Relaxed structures from a DFT study of an N vacancy near the interface of SiO2 on Si3N4

They can include metastable forms and reference structures, such as a clean host or a free molecule. Learned potentials proposed many of the starting structures, and made any amorphous part.

A periodic cell (H22N161O150Si194, charge +1), relaxed in HSE06:
527
Lattice="11.3 11.3 0 -11.3 11.3 0 0.0291 0.0511 25.4063" pbc="T T T"
Si 1.075 7.872 0.009
O -4.975 10.103 0.12
Si -4.409 8.586 0.241
Si 6.874 8.588 0.243
O 6.311 10.109 0.156
Si -8.071 9.699 0.282
Si 3.227 9.686 0.326
O -0.749 10.524 0.341
O 10.494 10.544 0.275
N 1.808 17.747 0.335
O -2.278 5.859 0.365
N 1.829 6.4 0.374
O -2.294 17.172 0.366
N -0.57 19.13 0.409
N -0.551 7.811 0.45
Si -1.687 2.219 0.657
Si -1.623 13.503 0.69
O 5.008 5.887 0.805
N -7.097 8.341 0.799
N 4.214 8.329 0.816
O 5.007 17.196 0.793
N 1.685 20.543 0.846
O -0.23 2.905 0.903
N 1.707 9.191 0.919
Si 1.137 1.978 1.018
O -0.183 14.208 0.956
N -7.502 11.116 1.058
N 3.78 11.101 1.113
Si 1.188 13.286 1.058
Si -5.16 16.062 1.077
Si 6.141 16.074 1.082
N -3.001 3.067 1.296
Si 3.492 3.77 1.337
Si -5.773 10.872 1.258
Si 5.514 10.873 1.298
N -2.96 14.346 1.283
Si 3.496 15.113 1.325
Si -1.275 6.567 1.413
Si -1.276 17.889 1.396
N -4.989 12.288 1.595
N 6.26 12.306 1.626
O -8.76 13.788 1.651
O 2.581 13.819 1.683
N -6.19 14.767 1.716
N 5.103 14.791 1.731
N -4.664 7.934 1.826
N 6.637 7.922 1.832
Si 10.597 11.079 1.83
N -1.991 12.121 1.827
N 9.243 12.125 1.772
Si -0.63 11.074 1.894
N -0.083 5.454 2.016
Si 1.558 6.018 1.979
N -0.081 16.786 1.996
Si 1.539 17.415 1.955
Si -3.482 12.844 2.064
Si 7.773 12.866 2.068
N 0.646 0.833 2.16
N 0.72 12.142 2.219
N 2.728 16.245 2.332
N 2.748 4.865 2.413
N -4.181 5.259 2.436
Si -6.26 8.392 2.359
Si 5.046 8.379 2.372
N -4.173 16.537 2.429
Si 1.305 20.473 2.537
Si 1.342 9.114 2.608
Si -5.74 13.405 2.682
Si 5.52 13.429 2.726
Si -3.27 3.862 2.803
N -6.087 10.032 2.782
N 5.213 10.013 2.819
Si -7.535 10.992 2.849
Si -3.237 15.148 2.783
N -0.323 21.037 2.813
N -2.133 7.075 2.898
N -0.275 9.709 2.874
Si 3.766 10.982 2.904
Si -3.883 18.18 2.943
N -2.135 18.384 2.888
H -1.024 20.313 2.916
Si -3.896 6.9 2.953
H -1.003 9.007 2.952
N 1.543 7.437 3.096
N 1.485 18.829 3.054
H 3.772 6.707 3.409
N -4.194 13.797 3.393
N 7.08 13.81 3.414
Si -0.327 4.558 3.458
N 2.405 10.123 3.545
N -8.92 10.171 3.472
Si -0.302 15.902 3.451
H 3.648 18.151 3.462
N -6.978 12.549 3.576
N 4.313 12.536 3.646
N 0.834 3.342 3.718
N 4.403 7.445 3.693
N -6.892 7.476 3.678
N 0.892 14.703 3.741
N -1.793 15.131 3.734
Si 0.626 1.629 3.758
N -1.829 3.829 3.756
Si 0.729 12.972 3.819
Si 2.394 15.525 3.843
Si 2.44 3.954 3.88
H -1.628 1.876 4.099
H -1.548 13.157 4.09
N -0.914 1.225 4.384
N -0.816 12.554 4.432
Si -1.641 6.701 4.535
Si -1.627 18.009 4.526
N -4.467 7.382 4.574
N 6.841 7.351 4.579
N -0.123 17.289 4.634
N -0.143 5.946 4.652
Si 1.385 6.718 4.656
N 2.422 16.956 4.718
Si 1.361 18.216 4.702
N 2.356 5.334 4.825
N -9.391 12.432 4.811
N 1.97 12.41 4.905
Si -7.892 13.285 4.89
Si -9.432 10.712 5.045
N 3.442 14.815 4.996
N -2.864 5.558 5.119
Si 1.892 10.69 5.106
Si 3.528 13.15 5.107
N -2.847 16.849 5.102
Si -6.054 7.223 5.151
Si 5.272 7.223 5.151
H -3.87 13.748 5.184
H 7.414 13.742 5.2
Si -2.257 15.314 5.444
Si -2.292 4.019 5.468
N 0.301 21.722 5.635
N 0.332 10.381 5.693
N -2.02 7.777 5.848
Si -1.008 11.602 5.775
Si 10.243 11.6 5.751
N -2.025 19.071 5.845
Si -3.514 6.858 5.919
N -3.239 14.019 5.947
Si -3.491 18.133 5.923
N 4.768 5.696 6.048
N 8.048 14.004 5.964
Si 3.314 16.291 5.953
N 4.866 16.985 6.018
Si 3.094 5.689 6.236
N 2.167 7.392 6.188
N -8.267 10.186 6.207
N 1.877 19.012 6.18
N 3.038 10.101 6.287
N -2.375 10.688 6.265
N 8.897 10.668 6.274
H -5.832 10.863 6.266
H -0.432 16.285 6.347
H -0.487 5.009 6.394
H 5.503 10.662 6.439
N -6.231 8.325 6.522
N -7.245 13.028 6.545
N 5.111 8.267 6.579
N -1.115 15.596 6.639
N -1.164 4.314 6.679
N 4.155 12.829 6.697
Si -7.94 8.571 6.774
Si 3.444 8.537 6.856
Si -2.016 9.094 6.885
Si -7.1 11.28 6.859
Si -1.994 20.383 6.89
Si 4.243 11.138 7.004
N -0.591 0.87 7.274
N -0.561 12.162 7.305
Si 0.35 21.963 7.337
N -4.308 6.579 7.391
Si 0.357 10.658 7.392
N 2.286 16.484 7.362
Si -5.532 16.58 7.437
Si 5.787 16.589 7.43
N -4.3 17.832 7.386
Si -3.843 13.811 7.532
N 2.178 5.285 7.592
Si 7.447 13.786 7.552
N -5.255 14.874 7.615
N 6.049 14.852 7.647
N -3.61 9.182 7.723
Si -3.327 10.919 7.729
Si 1.844 18.115 7.715
Si -4.986 8.166 7.832
N 7.722 9.144 7.762
Si 7.977 10.889 7.757
Si 6.373 8.117 7.883
N -4.522 12.193 7.861
N 6.781 12.161 7.916
N -0.53 20.607 7.928
Si 1.789 6.883 7.978
N -0.542 9.299 7.964
Si -6.687 13.923 8.027
N -9.692 11.548 8.106
Si 4.665 13.859 8.091
N 1.629 11.529 8.152
Si -1.049 15.114 8.237
N 0.544 3.177 8.294
Si -1.087 3.814 8.271
N 0.584 14.474 8.277
N 3.175 19.021 8.297
Si 0.488 1.507 8.391
N 3.175 7.774 8.404
Si 0.523 12.814 8.417
N -2.401 2.725 8.516
N -2.384 14.038 8.496
N -7.113 10.945 8.588
Si 1.956 15.387 8.626
Si 1.886 4.071 8.731
N 4.195 10.841 8.725
N 4.906 16.87 8.847
N 4.888 5.571 8.852
N -8.062 14.45 8.893
N 3.262 14.409 8.881
N 0.599 18.278 8.917
N 0.529 7.041 9.08
N -2.455 11.2 9.18
N 8.868 11.174 9.191
Si -5.66 11.719 9.168
Si 5.653 11.677 9.242
Si 0.257 19.931 9.278
Si -7.004 7.048 9.426
N -5.695 8.192 9.442
Si 0.174 8.704 9.385
Si -8.718 11.016 9.387
Si 4.324 7.036 9.496
N 5.652 8.141 9.489
Si 2.574 11.003 9.461
N -1.116 4.885 9.614
Si -1.91 12.789 9.585
Si 9.386 12.773 9.592
N -6.221 13.213 9.641
N -1.079 16.194 9.566
H -6.087 16.268 9.598
H 5.269 16.314 9.611
N 5.08 13.165 9.704
N 1.704 20.885 9.836
N 1.651 9.6 9.905
N -0.231 1.271 9.956
N -0.229 12.578 9.971
H -2.015 4.974 10.065
H -1.923 16.171 10.118
N 1.71 16.159 10.153
Si 0.251 17.073 10.182
N 1.632 4.832 10.254
Si 0.184 5.758 10.289
N -4.88 10.706 10.266
N 6.462 10.658 10.3
Si -7.735 13.626 10.403
Si 3.557 13.624 10.418
N -8.895 12.325 10.633
Si -3.292 11.226 10.669
Si 8.046 11.19 10.685
N 2.393 12.33 10.674
Si -5.446 9.184 10.825
Si 5.876 9.156 10.865
N -0.38 20.012 10.867
N -0.431 8.763 10.972
N -2.879 12.918 10.976
N 8.424 12.888 10.984
N 3.865 17.822 11.017
H -2.493 18.386 11.008
N 3.839 6.502 11.055
H -2.51 7.094 11.067
Si 2.93 16.35 11.339
Si 0.644 0.877 11.356
Si 2.894 5.034 11.397
Si 0.636 12.191 11.384
Si 1.189 20.541 11.439
Si 1.164 9.254 11.515
N -7.645 14.794 11.716
N 3.67 14.804 11.704
Si -1.32 18.873 11.745
Si -1.354 7.597 11.822
N -0.13 17.584 11.815
N -0.17 6.301 11.9
O -4.254 8.79 11.89
O 7.056 8.761 11.934
N -6.832 9.199 11.902
N 4.471 9.183 11.92
N -2.618 10.794 12.214
N 8.711 10.773 12.233
Si -7.533 7.661 12.305
Si 3.756 7.655 12.34
N -10.341 10.702 12.253
N 0.964 10.725 12.304
N 2.029 8.04 12.418
N 2.041 19.34 12.376
Si -2.234 12.5 12.486
Si 9.08 12.487 12.491
N -0.515 1.612 12.581
N -0.527 12.919 12.598
O 2.215 5.452 12.82
O 2.234 16.746 12.763
O -5.71 16.061 12.93
O 5.601 16.062 12.929
Si 1.153 17.944 12.912
Si 1.137 6.654 12.974
Si -3.87 9.963 12.994
Si 7.45 9.956 13.011
N -5.218 11.086 13.025
N 6.096 11.075 13.032
Si -6.692 10.264 13.308
Si 4.623 10.257 13.326
Si -6.779 14.853 13.261
Si 4.528 14.855 13.252
N -1.691 19.486 13.3
N -1.711 8.22 13.364
O -8.036 11.15 13.504
O 3.282 11.148 13.533
H -1.113 20.29 13.519
H -1.153 9.042 13.564
O -5.896 13.562 13.584
O 5.412 13.56 13.581
N -6.644 7.078 13.739
O -3.27 12.963 13.67
O 8.041 12.955 13.671
N 4.651 7.069 13.762
Si -9.594 10.766 13.781
Si 1.721 10.787 13.824
Si -5.294 5.987 13.908
O -3.852 6.788 13.891
Si -5.292 17.279 13.913
O -3.849 18.071 13.88
Si -4.799 12.465 13.954
Si 6.51 12.463 13.954
Si 0.112 1.897 14.125
Si 0.104 13.208 14.142
O 1.179 3.097 14.19
O 1.175 14.404 14.204
O 0.828 6.931 14.545
Si -2.914 7.976 14.548
O 0.833 18.21 14.488
Si -2.882 19.252 14.508
O 3.589 3.751 14.613
N -3.75 9.476 14.647
O -10.378 11.881 14.606
O 0.924 11.9 14.636
O 3.593 15.046 14.606
O 1.538 9.462 14.697
N 7.582 9.457 14.653
O 1.523 20.743 14.655
N -6.462 9.566 14.89
N 4.864 9.557 14.901
O -1.053 2.161 15.188
Si -6.787 7.936 15.235
O -1.062 13.47 15.204
O -5.1 5.181 15.311
Si 4.527 7.932 15.257
O -5.097 16.471 15.312
Si 2.234 3.303 15.417
Si 2.245 14.601 15.422
Si 1.529 19.341 15.439
Si 1.541 8.061 15.484
O 6.396 11.845 15.465
O -4.925 11.855 15.466
Si -5.032 10.218 15.629
Si 6.3 10.207 15.633
O 3.058 7.654 15.844
O 3.045 18.94 15.813
O -2.173 19.059 15.94
O -2.218 7.792 15.988
O -8.884 13.188 16.237
O 2.429 13.187 16.248
O -5.675 7.409 16.32
O 5.642 7.401 16.332
O 1.514 4.378 16.447
O 1.536 15.672 16.462
Si -4.976 5.979 16.707
Si -4.955 17.27 16.707
Si -1.062 1.992 16.788
O -0.809 5.814 16.828
Si -1.059 13.295 16.804
O -0.779 17.103 16.821
O 0.828 8.268 16.904
O 0.819 19.56 16.861
Si -2.014 6.802 17.247
O -5.148 9.975 17.236
O 6.172 9.972 17.241
O -2.54 12.836 17.18
O 8.755 12.835 17.162
Si -1.987 18.093 17.219
O 0.091 0.982 17.266
O -3.488 6.109 17.339
O 0.096 12.283 17.274
O -3.461 17.401 17.316
Si 0.195 4.677 17.389
Si -9.605 12.207 17.368
Si 1.7 12.214 17.381
Si 0.215 15.969 17.399
O -0.741 3.38 17.507
O -9.332 10.585 17.479
O 1.97 10.592 17.504
O -0.727 14.678 17.526
O -5.803 16.418 17.741
O 5.471 16.42 17.732
Si 1.224 9.272 18.126
Si 1.22 20.559 18.087
O -6.593 14.083 18.362
O 4.705 14.084 18.369
Si 7.983 13.082 18.548
Si -5.459 10.765 18.623
Si 5.846 10.767 18.622
Si -3.313 13.073 18.567
O -4.003 14.539 18.611
O 7.292 14.547 18.584
O -1.632 18.814 18.637
O -1.641 7.513 18.666
O -4.454 11.991 18.723
O 6.843 11.999 18.719
O -9.02 12.878 18.722
O 2.283 12.884 18.735
Si -5.479 15.2 18.734
Si 5.817 15.206 18.725
O -0.206 21.004 18.721
O -0.203 9.705 18.761
O -6.912 11.457 18.761
O 4.39 11.456 18.76
O 0.581 5.086 18.887
O 0.591 16.383 18.898
Si -7.456 12.941 19.12
Si 3.848 12.94 19.13
O 2.103 8.415 19.212
O 2.093 19.692 19.172
Si -1.315 20.141 19.529
Si -1.321 8.841 19.557
O -2.237 12.77 19.726
O 9.059 12.782 19.707
O -2.735 9.575 19.786
O 8.566 9.561 19.778
O -5.26 9.825 19.934
O 6.042 9.826 19.931
O 3.84 6.56 20.208
O -5.561 15.914 20.172
O 5.751 15.922 20.163
O 3.845 17.86 20.197
Si 0.737 4.961 20.486
Si 2.508 7.463 20.481
Si 0.749 16.256 20.496
Si 2.509 18.761 20.455
O 1.842 3.803 20.712
O -7.36 13.413 20.659
O 3.947 13.406 20.67
O 1.852 15.097 20.721
O 1.315 6.43 20.911
Si -3.93 9.831 20.863
Si 7.375 9.823 20.858
O 1.326 17.727 20.912
O -0.677 20.029 21.027
Si 4.839 5.603 21.075
O -0.7 8.721 21.063
Si 4.846 16.906 21.067
Si 8.971 12.269 21.238
O -0.644 4.533 21.278
Si -2.326 12.265 21.259
O -0.63 15.825 21.292
Si 3.137 3.235 21.492
O -3.636 11.31 21.509
O 7.669 11.305 21.496
Si 3.148 14.533 21.503
O -1.066 11.329 21.643
O 10.237 11.339 21.61
O 2.879 8.428 21.741
O 2.878 19.75 21.695
O 3.989 4.535 21.956
O -5.497 6.521 21.969
O 5.795 6.516 21.977
O -4.025 8.693 22.013
O 7.271 8.688 22.011
O -2.323 13.684 22.043
O 8.962 13.688 22.025
O 4.003 15.836 21.951
Si -0.461 21.231 22.121
Si -0.467 9.921 22.156
Si -1.258 3.533 22.44
O 1.109 10.217 22.4
O 1.111 21.543 22.373
Si -1.241 14.827 22.457
O -8.635 13.737 22.79
O 2.679 13.743 22.807
Si -4.477 7.378 22.867
Si 6.817 7.376 22.87
Si -9.111 9.184 22.945
O -0.015 2.664 22.973
Si 2.187 9.168 22.987
O 0 13.958 23
O -3.199 6.46 23.275
O -3.21 17.752 23.276
O -1.164 9.405 23.516
O -1.181 20.701 23.465
Si 1.408 2.904 23.652
O -1.965 4.304 23.681
Si 1.425 14.212 23.675
O -1.954 15.603 23.693
O 1.467 15.89 23.747
O 1.469 4.579 23.753
O 1.301 8.094 23.828
O 1.287 19.413 23.771
O 3.689 6.502 24.018
O -8.071 9.796 24.04
O 3.693 17.816 24.004
O 3.213 9.798 24.086
Si -2.96 5.336 24.43
N -5.167 7.748 24.393
N 6.119 7.75 24.394
Si -2.959 16.631 24.432
Si 2.562 5.451 24.584
Si 2.556 16.775 24.574
H -1.706 13.068 24.725
H 9.5 13.11 24.687
O 1.5 1.841 24.873
O 1.528 13.157 24.904
O -4.366 4.74 25.022
O -4.366 16.026 25.021
Si -6.578 7.135 25.129
Si 4.72 7.125 25.137
Si -1.312 9.213 25.105
Si -1.342 20.518 25.053
O 3.372 4.193 25.201
O 3.368 15.51 25.183
O -2.828 8.842 25.396
O 8.445 8.84 25.352
Si 1.086 19.26 25.36
